Relaxed surfaces of Ni2TaTe2 (Pnma)

Miller indices refer to the conventional cell with roughly a = 6.5 Å, b = 3.6 Å, c = 17.0 Å. A slab's termination, or an adsorbate's site, needn't be the most stable one. Unless it was free, the lattice is the bulk crystal's, which may come from another functional.

A (001) slab (8 Ni, 4 Ta and 8 Te atoms), relaxed in r2SCAN+rVV10:
20
Lattice="3.5654 0 0 0 6.4033 0 0 0 28.972" pbc="T T F"
Te 2.674 0.614 7.424
Te 0.891 3.812 7.692
Ni 2.674 2.563 9.011
Ni 2.674 5.065 9
Ta 0.891 0.616 9.685
Ta 0.891 3.818 10.593
Ni 2.674 1.861 11.288
Ni 2.674 5.77 11.272
Te 0.891 0.602 12.596
Te 2.674 3.822 12.848
Te 0.891 2.581 16.124
Te 2.674 5.801 16.376
Ni 0.891 0.634 17.7
Ni 0.891 4.542 17.684
Ta 2.674 2.585 18.379
Ta 2.674 5.787 19.287
Ni 0.891 1.338 19.972
Ni 0.891 3.841 19.961
Te 2.674 2.591 21.28
Te 0.891 5.79 21.548
